Relaxed structures from a DFT study of an interstitial O2 molecule in amorphous In-Ga-Zn oxide (In:Ga:Zn = 4:1:1)

They can include metastable forms and reference structures, such as a clean host or a free molecule. Learned potentials proposed many of the starting structures, and made any amorphous part.

A periodic cell (Ga12In48O104Zn12, net moment 2 μB), relaxed in r2SCAN:
176
Lattice="13.1555 0 0 0 13.1555 0 0 0 13.1555" pbc="T T T"
O 1.162 0.585 0.195
In 3.531 7.319 0.175
O 4.758 3.304 0.314
In 7.173 6.908 0.418
In 8.954 3.694 0.521
O 9.62 11.134 0.61
Ga 11.469 1.483 0.836
In 6.009 1.635 0.83
O 2.37 5.56 0.765
O 2.492 11.48 0.846
O 9.643 1.691 1.03
In 3.04 0.411 1.131
O 12.132 5.244 1.19
In 10.531 6.647 1.163
O 0.79 8.203 1.213
O 11.67 12.872 1.247
In 0.427 11.937 1.295
O 5.391 10.959 1.402
O 7.433 0.156 1.572
O 8.855 7.942 1.603
In 3.604 4.171 1.729
O 7.396 3.023 1.838
In 0.675 6.233 1.997
In 3.63 9.99 1.951
O 6.436 5.907 2.056
O 9.729 4.716 2.172
O 3.773 7.908 2.172
O 2.705 2.342 2.262
O 12.055 2.467 2.291
O 4.779 0.545 2.423
In 10.413 11.481 2.524
O 12.324 10.687 2.573
Ga 11.653 4.247 2.689
O 1.298 0.039 2.933
In 8.579 1.484 2.901
O 11.821 7.268 2.935
In 6.321 12.051 2.877
In 0.798 2.203 3.219
O 0.63 4.388 3.228
In 7.756 4.822 3.227
In 0.004 8.909 3.156
O 8.453 10.93 3.31
In 5.144 6.961 3.392
O 6.284 8.746 3.443
O 1.997 10.102 3.382
In 8.352 8.725 3.482
O 3.885 5.066 3.582
O 10.09 0.035 3.844
O 1.522 7.023 3.877
In 3.807 1.618 3.982
O 7.291 0.37 4.265
O 8.695 6.507 4.316
O 8.371 3.101 4.415
O 5.207 11.115 4.379
O 5.373 2.822 4.494
O 11.199 4.679 4.478
In 1.623 11.911 4.595
In 2.061 5.096 4.707
In 10.778 6.901 4.677
O 10.131 8.944 4.683
O 6.266 5.619 4.764
Zn 8.592 12.184 4.838
O 12.825 1.966 4.996
O 2.246 2.789 5.039
In 2.432 8.69 4.958
In 11.67 0.311 5.161
Ga 5.829 9.493 5.231
O 3.091 0.19 5.284
O 4.488 8.076 5.277
Ga 5.052 4.383 5.43
O 0.139 8.822 5.397
O 12.86 11.815 5.413
Zn 9.501 4.146 5.537
In 6.936 1.975 5.66
O 7.5 8.604 5.696
Ga 7.364 6.701 5.869
In 12.451 3.784 6.035
O 2.692 10.621 5.965
In 4.514 12.071 6.183
O 3.687 5.266 6.339
O 0.787 5.173 6.351
In 9.273 9.367 6.539
Ga 1.866 1.866 6.623
Zn 12.69 10.248 6.605
O 8.793 11.473 6.571
O 8.363 5.364 6.729
O 11.39 6.698 6.679
In 0.329 7.173 6.787
O 2.389 7.736 6.824
O 5.76 0.56 6.899
O 8.463 1.327 6.908
O 5.694 10.474 6.905
O 5.924 3.59 6.964
Ga 4.192 7.093 6.987
O 10.64 3.738 7.054
O 11.141 0.45 7.173
O 6.068 6.913 7.287
O 1.428 0.277 7.495
O 0.311 2.649 7.565
O 10.994 9.968 7.656
Zn 10.508 11.834 7.747
Zn 9.971 2.1 7.826
O 3.167 2.529 7.828
Ga 2.453 10.502 7.794
In 7.589 12.82 7.785
In 10.025 5.823 8.013
O 9.005 7.963 8.12
Zn 12.828 0.428 8.172
O 0.7 10.423 8.182
O 3.627 11.953 8.207
In 5.163 2.008 8.38
In 3.092 4.571 8.372
In 7.15 4.555 8.429
O 3.797 6.527 8.805
O 0.477 7.206 8.849
Zn 7.1 7.813 8.784
O 3.462 9.346 8.841
In 5.146 10.615 9.051
O 6.939 2.57 9.229
O 9.123 12.078 9.224
In 2.502 0.247 9.324
Ga 0.408 3.197 9.308
O 9.04 4.517 9.278
O 6.533 12.232 9.44
In 10.422 8.785 9.519
O 11.969 12.387 9.489
O 6.817 9.51 9.636
O 9.994 1.669 9.719
O 1.49 4.63 9.709
In 2.254 7.882 9.696
O 6.864 6.146 9.846
O 12.058 4.044 9.919
O 10.528 6.664 9.963
O 4.277 1.092 10.073
O 0.846 1.589 10.149
O 4.348 4.042 10.104
In 12.493 6.102 10.137
Ga 10.396 13.091 10.14
In 0.105 10.78 10.202
Ga 7.909 10.913 10.273
O 12.144 9.092 10.525
In 4.951 6.026 10.631
Zn 8.132 2.246 10.657
O 1.707 12.062 10.655
O 9.368 9.912 10.903
Zn 10.977 2.881 10.988
Zn 9.105 5.434 10.96
O 1.548 9.243 11.181
O 4.658 11.226 11.155
Zn 5.675 13.025 11.185
O 2.987 6.67 11.345
O 6.596 4.027 11.511
In 4.011 2.561 11.61
O 9.3 3.43 11.716
In 1.697 5.085 11.882
In 2.745 10.803 11.942
O 7.302 11.568 11.934
O 10.261 13.047 11.919
Ga 0.738 1.723 12.025
O 0.164 6.452 11.953
O 7.128 1.216 12.061
O 2.038 3.077 12.218
O 12.141 2.169 12.406
In 13.004 8.604 12.481
O 5.337 6.527 12.615
O 12.945 10.841 12.637
O 4.446 0.739 12.733
O 6.758 4.32 12.686
O 7.241 8.752 12.68
In 5.82 10.215 12.655
Zn 11.261 11.645 12.737
O 8.906 5.876 12.847
In 9.239 9.253 12.923
O 3.881 9.32 12.982
In 8.488 12.95 12.982
O 11.021 8.205 13.05

A periodic cell (Ga12In48O104Zn12, net moment 2 μB), relaxed in HSE06:
176
Lattice="13.1555 0 0 0 13.1555 0 0 0 13.1555" pbc="T T T"
O 1.189 0.594 0.214
In 3.603 7.312 0.169
O 4.748 3.293 0.334
In 7.205 6.923 0.426
In 8.987 3.686 0.529
O 9.63 11.136 0.601
O 2.384 5.6 0.748
In 6.017 1.645 0.816
O 2.486 11.488 0.849
Ga 11.482 1.488 0.862
In 3.063 0.406 1.118
O 9.664 1.701 1.061
O 12.136 5.281 1.202
In 10.538 6.668 1.172
O 0.738 8.213 1.207
O 11.673 12.873 1.249
In 0.427 11.953 1.311
O 5.363 10.947 1.43
O 7.435 0.15 1.558
O 8.877 7.948 1.613
In 3.515 4.127 1.697
O 7.415 3.018 1.817
In 3.597 9.973 1.928
In 0.69 6.249 1.977
O 6.479 5.924 2.053
O 3.807 7.911 2.145
O 9.739 4.716 2.162
O 2.693 2.296 2.28
O 12.085 2.49 2.289
O 4.792 0.562 2.4
In 10.42 11.474 2.512
O 12.337 10.712 2.637
Ga 11.658 4.26 2.678
In 8.572 1.48 2.89
O 11.796 7.29 2.949
In 6.296 12.079 2.866
O 1.211 0.035 2.969
In 0.002 8.899 3.141
O 0.693 4.396 3.174
In 7.762 4.812 3.215
In 0.8 2.206 3.258
O 8.499 10.905 3.298
In 5.143 6.931 3.373
O 2.011 10.103 3.387
O 3.866 5.06 3.515
O 6.301 8.692 3.463
In 8.352 8.718 3.481
O 10.099 0.016 3.841
O 1.521 7.071 3.831
In 3.816 1.607 3.986
O 7.31 0.377 4.246
O 8.691 6.467 4.329
O 8.366 3.095 4.406
O 5.348 11.115 4.433
O 11.199 4.689 4.458
O 5.358 2.797 4.551
In 1.63 11.911 4.587
In 2.084 5.13 4.651
In 10.763 6.885 4.676
O 10.098 8.907 4.714
O 6.251 5.586 4.753
Zn 8.579 12.155 4.819
O 12.768 2.018 4.999
O 2.243 2.744 5.032
In 2.428 8.699 4.961
In 11.663 0.344 5.131
O 3.188 0.072 5.159
O 4.463 8.054 5.238
Ga 5.828 9.448 5.24
O 0.128 8.821 5.399
Zn 9.492 4.149 5.535
Ga 5.077 4.357 5.49
O 12.921 11.919 5.561
In 6.959 1.954 5.659
O 7.487 8.574 5.713
Ga 7.343 6.672 5.856
In 12.436 3.833 6.031
O 2.648 10.616 5.979
O 0.749 5.247 6.197
In 4.537 12.038 6.189
O 3.684 5.243 6.339
In 9.238 9.332 6.548
Zn 12.63 10.207 6.565
O 8.697 11.432 6.567
Ga 1.849 2.011 6.691
O 8.355 5.364 6.745
O 11.383 6.671 6.673
In 0.326 7.173 6.77
O 2.383 7.725 6.799
O 5.776 0.545 6.903
O 8.471 1.303 6.926
O 5.583 10.381 6.936
O 5.979 3.571 6.981
O 10.634 3.703 7.035
Ga 4.172 7.069 6.952
O 11.171 0.335 7.148
O 6.035 6.915 7.251
O 1.491 0.407 7.516
O 0.433 2.898 7.549
O 10.963 9.955 7.633
Zn 10.377 11.797 7.712
Zn 10.056 2.019 7.795
O 3.24 2.607 7.82
Ga 2.403 10.598 7.802
In 7.575 12.825 7.807
Zn 12.944 12.827 7.851
In 10.008 5.843 8.011
O 9.001 7.964 8.145
O 0.62 10.766 8.145
O 3.62 11.997 8.211
In 5.18 1.988 8.373
In 3.098 4.594 8.434
In 7.178 4.531 8.453
O 3.777 6.557 8.799
O 0.468 7.248 8.83
Zn 7.071 7.809 8.755
O 3.321 9.431 8.892
In 5.092 10.604 9.06
O 9.096 12.068 9.235
O 6.912 2.583 9.271
Ga 0.424 3.17 9.334
O 9.056 4.552 9.293
In 2.487 0.285 9.363
O 6.509 12.205 9.431
In 10.43 8.775 9.527
O 11.964 12.33 9.521
O 6.753 9.494 9.639
O 9.992 1.647 9.709
O 1.464 4.671 9.733
In 2.235 7.887 9.719
O 6.823 6.135 9.796
O 12.076 4.008 9.946
O 10.59 6.66 9.935
O 4.27 1.131 10.076
In 12.539 6.054 10.094
Ga 10.414 13.073 10.116
O 0.989 1.666 10.24
O 4.295 4.095 10.186
In 0.098 10.805 10.277
Ga 7.868 10.881 10.269
O 12.135 9.127 10.523
In 4.952 6.059 10.621
Zn 8.16 2.214 10.651
O 1.726 12.056 10.66
O 9.317 9.86 10.882
Zn 10.982 2.84 10.995
Zn 9.184 5.429 10.983
O 1.522 9.254 11.198
O 4.652 11.218 11.172
Zn 5.657 13.029 11.175
O 3.011 6.711 11.349
O 6.577 4.03 11.542
In 3.988 2.577 11.631
O 9.31 3.424 11.728
In 1.724 5.126 11.877
O 0.176 6.468 11.905
In 2.745 10.795 11.943
O 7.29 11.554 11.93
O 10.231 13.042 11.896
O 7.137 1.205 12.065
Ga 0.769 1.782 12.09
O 2.054 3.143 12.318
O 12.152 2.156 12.428
In 12.982 8.596 12.47
O 5.387 6.556 12.586
O 4.448 0.752 12.725
O 6.766 4.332 12.681
O 7.24 8.786 12.747
In 5.81 10.229 12.682
O 12.936 10.849 12.66
Zn 11.263 11.685 12.739
O 8.922 5.88 12.855
In 9.239 9.265 12.919
O 11.007 8.21 13.04
O 3.875 9.323 12.98
In 8.474 12.928 12.967

A periodic cell (Ga12In48O104Zn12, charge -1, net moment 1 μB), relaxed in r2SCAN:
176
Lattice="13.1555 0 0 0 13.1555 0 0 0 13.1555" pbc="T T T"
In 3.554 7.274 0.112
O 1.118 0.56 0.158
O 4.708 3.318 0.313
In 7.204 6.841 0.344
In 8.845 3.672 0.469
O 9.592 11.166 0.606
O 2.327 5.569 0.745
Ga 11.42 1.507 0.809
O 2.432 11.443 0.805
In 5.929 1.653 0.897
O 9.59 1.687 1.035
In 10.528 6.651 1.131
In 2.979 0.382 1.152
O 12.125 5.263 1.2
O 11.639 12.892 1.225
O 0.788 8.248 1.267
In 0.38 11.935 1.251
O 5.345 10.933 1.4
O 7.396 0.145 1.597
O 8.872 7.942 1.589
In 3.505 4.148 1.71
O 7.346 2.986 1.911
In 3.571 9.941 1.894
In 0.668 6.253 2.012
O 9.689 4.689 2.115
O 6.486 5.952 2.053
O 3.776 7.866 2.111
O 2.675 2.309 2.277
O 12.017 2.47 2.289
O 4.734 0.52 2.451
O 12.283 10.673 2.501
In 10.383 11.501 2.526
Ga 11.572 4.242 2.645
O 1.285 0.02 2.909
In 8.554 1.475 2.92
O 11.82 7.287 2.937
In 6.304 12.024 2.877
In 0.766 2.206 3.216
O 0.688 4.384 3.199
In 7.749 4.808 3.218
In 13.139 8.939 3.186
O 8.439 10.937 3.34
In 5.148 6.953 3.357
O 6.269 8.752 3.415
O 2.001 10.088 3.379
In 8.342 8.718 3.464
O 3.906 5.042 3.552
O 10.088 0.026 3.865
O 1.551 7.021 3.878
In 3.778 1.607 4.014
O 7.283 0.372 4.291
O 8.718 6.499 4.328
O 8.371 3.113 4.43
O 11.204 4.701 4.437
O 5.253 11.126 4.422
O 5.351 2.803 4.527
In 1.654 11.893 4.583
In 2.092 5.092 4.683
In 10.795 6.936 4.693
O 10.126 8.971 4.678
O 6.283 5.615 4.762
Zn 8.576 12.195 4.89
O 12.816 1.965 5.002
In 2.438 8.672 4.961
O 2.212 2.762 5.053
In 11.707 0.269 5.165
O 4.484 8.036 5.237
Ga 5.812 9.467 5.218
O 3.102 0.144 5.295
O 12.869 11.742 5.324
Ga 5.073 4.383 5.431
O 0.143 8.8 5.405
Zn 9.515 4.162 5.514
O 7.502 8.616 5.648
In 6.935 1.976 5.671
Ga 7.386 6.708 5.866
In 12.477 3.823 5.987
O 2.695 10.589 5.964
In 4.544 12.062 6.219
O 0.811 5.203 6.306
O 3.705 5.266 6.325
In 9.233 9.441 6.515
Zn 12.687 10.256 6.599
Ga 1.781 1.88 6.655
O 8.383 5.369 6.74
O 11.425 6.714 6.692
O 8.733 11.536 6.653
In 0.368 7.18 6.83
O 5.778 0.576 6.941
O 8.533 1.437 6.899
O 2.436 7.763 6.865
O 5.6 10.369 6.918
O 5.934 3.589 6.984
O 10.68 3.792 7.013
Ga 4.225 7.085 6.99
O 11.165 0.401 7.134
O 6.092 6.963 7.264
O 1.287 0.314 7.53
O 0.28 2.752 7.592
O 10.971 9.992 7.644
Zn 10.081 2.124 7.808
O 3.158 2.498 7.782
Ga 2.48 10.416 7.794
Zn 10.503 11.859 7.806
In 7.632 13.037 7.915
In 10.069 5.792 8.004
O 8.989 8.001 8.055
O 0.719 10.264 8.16
O 3.6 11.923 8.205
In 3.134 4.543 8.344
Zn 12.708 0.63 8.389
In 5.116 2.032 8.436
In 7.25 4.439 8.399
O 3.9 6.472 8.814
Zn 7.117 7.809 8.774
O 0.608 7.042 8.873
O 3.484 9.331 8.922
In 5.178 10.595 9.05
O 7.036 2.369 9.147
O 9.139 4.389 9.246
In 2.441 0.222 9.293
Ga 0.356 3.304 9.343
O 9.136 12.29 9.3
O 10.896 1.677 9.503
In 10.34 8.835 9.481
O 6.534 12.231 9.46
O 11.964 12.222 9.502
O 6.891 9.531 9.633
In 2.348 7.794 9.729
O 1.652 4.515 9.756
O 7.004 6.081 9.787
O 10.376 6.705 9.938
O 4.486 3.878 9.957
O 4.218 1.047 10.092
O 0.776 1.619 10.137
O 12.153 4.298 10.076
Ga 10.529 0.02 10.178
In 0.094 10.648 10.159
In 12.378 6.445 10.256
Ga 7.92 10.995 10.285
O 12.159 8.854 10.435
In 5.086 5.835 10.646
O 1.677 11.994 10.599
Zn 7.701 2.474 10.892
Zn 10.979 3.024 10.937
Zn 8.987 5.435 10.881
O 9.434 10.038 10.899
O 1.536 9.188 11.188
O 4.671 11.196 11.158
Zn 5.596 13.001 11.228
O 3.038 6.53 11.326
In 3.977 2.551 11.618
O 6.515 4.13 11.585
O 9.255 3.293 11.67
O 10.226 -0.001 11.935
In 1.611 5.064 11.86
In 2.743 10.783 11.895
Ga 0.689 1.74 12.018
O 0.174 6.514 12.04
O 7.294 11.569 11.965
O 6.981 1.193 12.153
O 2.011 3.068 12.251
O 12.115 2.244 12.423
O 5.383 6.666 12.513
In 13.021 8.638 12.551
O 12.861 10.833 12.551
O 7.28 8.74 12.663
In 5.824 10.17 12.663
Zn 11.201 11.689 12.704
O 4.365 0.731 12.764
O 6.892 4.422 12.816
O 8.99 5.887 12.778
O 3.859 9.297 12.943
In 9.245 9.279 12.919
O 11.024 8.229 13.03
In 8.447 12.991 12.996

A periodic cell (Ga12In48O104Zn12, charge -1, net moment 1 μB), relaxed in HSE06:
176
Lattice="13.1555 0 0 0 13.1555 0 0 0 13.1555" pbc="T T T"
O 1.138 0.566 0.136
In 3.614 7.268 0.11
O 4.59 3.318 0.421
In 7.232 6.869 0.368
In 8.814 3.665 0.472
O 9.599 11.182 0.59
O 2.345 5.631 0.678
Ga 11.428 1.531 0.806
O 2.427 11.441 0.798
In 5.893 1.69 0.926
In 2.992 0.353 1.139
O 9.616 1.735 1.09
In 10.548 6.688 1.133
O 0.758 8.254 1.248
In 0.375 11.954 1.235
O 11.641 12.914 1.196
O 12.126 5.287 1.252
O 5.328 10.918 1.423
O 7.405 0.155 1.606
O 8.914 7.949 1.635
In 3.252 4.113 1.787
O 7.335 2.978 1.923
In 3.554 9.92 1.873
In 0.696 6.266 1.989
O 9.648 4.683 2.092
O 6.563 6.006 2.088
O 3.815 7.865 2.098
O 12.092 2.521 2.242
O 2.695 2.164 2.307
O 4.761 0.498 2.445
O 12.289 10.692 2.496
In 10.408 11.537 2.492
Ga 11.436 4.212 2.578
In 8.548 1.478 2.932
O 1.192 4.347 2.937
O 11.826 7.325 2.929
In 6.282 12.054 2.868
O 1.218 13.138 2.914
In 0.796 2.193 3.227
In 7.704 4.757 3.226
In 13.145 8.953 3.157
O 8.491 10.95 3.305
In 5.158 6.934 3.358
O 6.29 8.722 3.43
In 8.34 8.799 3.439
O 2.014 10.066 3.371
O 3.972 5.032 3.565
O 1.56 7.023 3.848
O 10.125 0.023 3.861
In 3.808 1.568 4.032
O 7.307 0.381 4.297
O 8.387 3.1 4.446
O 11.329 4.702 4.36
O 8.836 6.22 4.485
O 5.372 11.118 4.461
O 5.357 2.767 4.573
In 1.662 11.868 4.558
In 2.159 5.125 4.674
In 10.842 6.929 4.679
O 10.085 8.908 4.675
O 6.297 5.6 4.783
Zn 8.599 12.19 4.856
O 12.771 1.994 4.951
In 2.432 8.657 4.953
In 11.746 0.259 5.149
O 2.212 2.703 5.066
O 3.16 0.048 5.221
O 4.475 8.031 5.22
Ga 5.832 9.428 5.233
O 12.899 11.745 5.333
Ga 5.084 4.364 5.447
Zn 9.474 4.355 5.441
O 0.13 8.773 5.389
O 7.531 8.556 5.622
In 6.962 1.97 5.694
Ga 7.377 6.675 5.909
In 12.436 3.808 5.98
O 2.691 10.563 5.955
O 0.76 5.207 6.17
In 4.562 12.02 6.215
O 3.711 5.241 6.346
In 9.24 9.406 6.512
Zn 12.696 10.237 6.586
O 8.731 11.493 6.614
Ga 1.783 1.946 6.71
O 11.414 6.681 6.691
In 0.362 7.148 6.803
O 2.421 7.716 6.825
O 5.777 0.545 6.943
O 10.616 3.8 6.936
O 8.324 5.39 6.874
O 5.604 10.339 6.94
O 8.485 1.384 6.965
O 5.945 3.573 7.007
Ga 4.211 7.074 6.981
O 11.184 0.388 7.108
O 6.061 7.013 7.263
O 1.308 0.372 7.563
O 0.282 2.807 7.586
O 10.971 9.987 7.622
Zn 10.076 2.11 7.75
O 3.187 2.534 7.806
Ga 2.468 10.438 7.783
Zn 10.498 11.851 7.786
In 7.61 12.916 7.864
In 10.07 5.759 8.016
O 8.968 8.055 8.088
O 0.714 10.311 8.155
O 3.599 11.925 8.198
Zn 12.704 0.608 8.409
In 5.131 1.989 8.423
In 3.183 4.546 8.405
In 7.25 4.422 8.458
O 3.893 6.484 8.812
O 0.593 7.082 8.848
Zn 7.101 7.812 8.782
O 3.453 9.335 8.902
In 5.149 10.58 9.063
O 6.972 2.434 9.216
In 2.455 0.219 9.312
Ga 0.359 3.317 9.35
O 9.154 4.394 9.291
O 9.119 12.239 9.274
O 6.519 12.207 9.448
O 10.857 1.663 9.473
In 10.345 8.848 9.479
O 11.941 12.227 9.517
O 1.626 4.564 9.733
In 2.336 7.806 9.718
O 6.826 9.512 9.691
O 6.981 6.075 9.797
O 10.403 6.72 9.907
O 12.133 4.298 10.042
O 4.202 1.083 10.102
O 0.771 1.638 10.136
O 4.439 3.928 10.062
In 0.091 10.662 10.148
Ga 10.479 0.014 10.153
In 12.389 6.431 10.223
Ga 7.884 10.969 10.296
O 12.149 8.894 10.432
O 1.678 11.991 10.591
In 5.085 5.869 10.659
Zn 7.677 2.48 10.94
Zn 10.948 3.017 10.899
Zn 9.006 5.466 10.9
O 9.392 10.005 10.898
O 1.523 9.201 11.175
O 4.647 11.198 11.17
Zn 5.568 13.01 11.237
O 3.063 6.582 11.311
In 3.959 2.581 11.677
O 9.244 3.297 11.696
O 6.481 4.132 11.668
In 1.645 5.113 11.833
O 10.162 0.002 11.908
In 2.725 10.775 11.893
Ga 0.68 1.762 12.019
O 0.169 6.522 11.999
O 7.26 11.58 11.961
O 6.965 1.204 12.199
O 1.976 3.108 12.234
O 12.097 2.234 12.4
O 5.435 6.707 12.501
In 13.012 8.649 12.528
O 12.852 10.847 12.553
In 5.805 10.185 12.678
Zn 11.198 11.731 12.68
O 4.363 0.749 12.767
O 8.996 5.92 12.791
O 7.285 8.794 12.774
O 6.869 4.434 12.864
O 3.85 9.297 12.94
In 9.256 9.297 12.924
O 11.021 8.245 13.022
In 8.412 12.977 12.999

A periodic cell (Ga12In48O104Zn12, charge -2), relaxed in r2SCAN:
176
Lattice="13.1555 0 0 0 13.1555 0 0 0 13.1555" pbc="T T T"
O 1.046 0.608 0.201
In 3.503 7.398 0.213
O 4.927 3.391 0.355
In 8.815 3.718 0.428
In 7.128 6.922 0.448
O 9.603 11.13 0.595
Ga 11.441 1.513 0.763
O 2.39 5.622 0.769
In 5.955 1.606 0.865
O 2.452 11.516 0.872
O 9.62 1.745 0.972
In 2.952 0.465 1.143
O 12.131 5.291 1.197
In 10.515 6.667 1.202
O 0.77 8.209 1.216
O 11.617 12.902 1.24
In 0.374 11.962 1.291
O 5.43 10.972 1.398
O 7.455 0.146 1.548
O 8.856 7.956 1.589
In 3.623 4.191 1.665
O 7.377 3.03 1.812
In 0.696 6.222 1.996
In 3.659 10.05 1.964
O 9.712 4.711 2.082
O 6.448 5.909 2.088
O 12.059 2.491 2.222
O 3.793 7.974 2.204
O 2.729 2.37 2.282
O 4.761 0.516 2.416
In 10.374 11.485 2.514
Ga 11.582 4.24 2.621
O 12.305 10.697 2.594
In 8.598 1.489 2.839
O 1.274 0.066 2.92
In 6.372 12.032 2.883
O 11.802 7.299 2.971
In 0.799 2.236 3.184
O 0.679 4.399 3.232
In 7.769 4.809 3.197
In 0.027 8.91 3.16
In 5.147 6.947 3.393
O 6.295 8.726 3.436
O 2.025 10.097 3.401
O 8.465 10.945 3.382
O 3.916 5.078 3.544
In 8.367 8.739 3.478
O 10.102 0.042 3.819
O 1.549 7.055 3.854
In 3.832 1.614 3.987
O 7.301 0.379 4.187
O 8.724 6.535 4.235
O 8.412 3.105 4.346
O 5.41 2.814 4.448
O 11.181 4.685 4.415
O 5.259 11.081 4.39
In 1.692 11.916 4.56
In 2.137 5.114 4.686
In 10.789 6.904 4.739
O 10.125 8.935 4.73
O 6.321 5.606 4.774
O 12.781 1.991 4.919
Zn 8.619 12.309 4.949
In 2.463 8.682 4.997
In 11.71 0.288 5.099
O 2.274 2.767 5.063
O 3.193 0.1 5.201
Ga 5.822 9.449 5.233
O 4.524 7.996 5.305
Ga 5.13 4.34 5.438
O 0.155 8.801 5.417
O 12.952 11.833 5.417
Zn 9.519 4.121 5.496
In 7.013 1.949 5.606
O 7.484 8.578 5.687
Ga 7.469 6.704 5.807
In 12.49 3.823 5.922
O 2.677 10.613 5.99
O 0.804 5.218 6.243
In 4.593 12.054 6.194
O 3.762 5.188 6.366
In 9.216 9.412 6.549
O 8.698 1.155 6.575
Zn 12.656 10.225 6.551
O 8.708 11.468 6.635
Ga 1.875 2.022 6.719
O 8.562 5.455 6.676
O 11.424 6.565 6.724
O 5.82 0.552 6.816
In 0.346 7.153 6.807
O 2.429 7.648 6.815
O 6.151 3.539 6.859
O 5.575 10.332 6.925
O 10.679 3.611 6.964
Ga 4.22 6.977 6.989
O 11.277 0.229 7.119
O 6.17 6.77 7.326
O 1.517 0.401 7.527
O 0.361 2.827 7.498
O 11.021 9.938 7.62
Zn 10.116 1.887 7.675
Ga 2.41 10.691 7.811
Zn 10.399 11.765 7.769
O 3.247 2.617 7.894
Zn 12.98 12.867 7.97
In 7.664 13.069 7.963
In 10.229 5.42 8.114
O 0.623 10.806 8.135
In 7.059 4.938 8.237
O 8.893 8.166 8.173
O 3.653 12.062 8.217
In 5.288 2 8.337
In 3.055 4.575 8.598
O 3.866 6.511 8.838
O 0.469 7.393 8.85
Zn 7.12 7.906 8.914
O 3.316 9.479 8.869
O 7.238 1.695 9.003
In 5.092 10.618 9.058
O 8.786 4.439 9.234
Ga 0.211 3.223 9.262
O 9.151 12.134 9.289
In 2.515 0.398 9.397
O 5.565 3.912 9.371
O 6.534 12.121 9.419
O 10.415 1.676 9.531
In 10.424 8.738 9.482
O 1.204 4.77 9.613
O 11.985 12.271 9.565
O 11.826 4.156 9.719
In 2.283 7.928 9.725
O 6.655 9.494 9.84
O 10.511 6.616 9.857
O 6.933 6.312 10.041
O 4.319 1.213 10.091
In 12.527 6.169 10.123
Ga 10.488 13.148 10.135
O 0.915 1.788 10.217
In 0.105 10.761 10.285
Ga 7.877 10.909 10.262
O 12.124 9.051 10.536
O 1.712 12.121 10.639
Zn 7.692 2.45 10.654
O 3.532 4.403 10.72
O 5.994 3.685 10.78
In 5.005 5.941 10.789
Zn 10.828 2.957 10.916
Zn 8.685 5.462 10.883
O 9.33 9.872 10.859
Zn 5.659 13.082 11.114
O 1.518 9.327 11.209
O 4.635 11.317 11.176
O 3.028 6.902 11.377
O 9.092 3.372 11.62
In 4.064 2.65 11.709
In 1.834 5.108 11.812
O 0.23 6.457 11.931
O 7.336 11.565 11.939
O 10.26 13.113 11.915
In 2.739 10.883 11.961
O 6.993 1.207 12.104
Ga 0.71 1.867 12.087
O 12.066 2.28 12.351
O 2.003 3.119 12.503
In 12.988 8.575 12.487
In 5.819 10.252 12.618
O 7.211 8.765 12.728
O 12.887 10.836 12.652
Zn 11.218 11.677 12.726
O 4.328 0.793 12.766
O 8.736 5.802 12.811
O 5.286 6.467 12.764
In 9.217 9.259 12.885
In 8.463 13.013 12.924
O 10.985 8.159 13.014
O 3.878 9.397 13
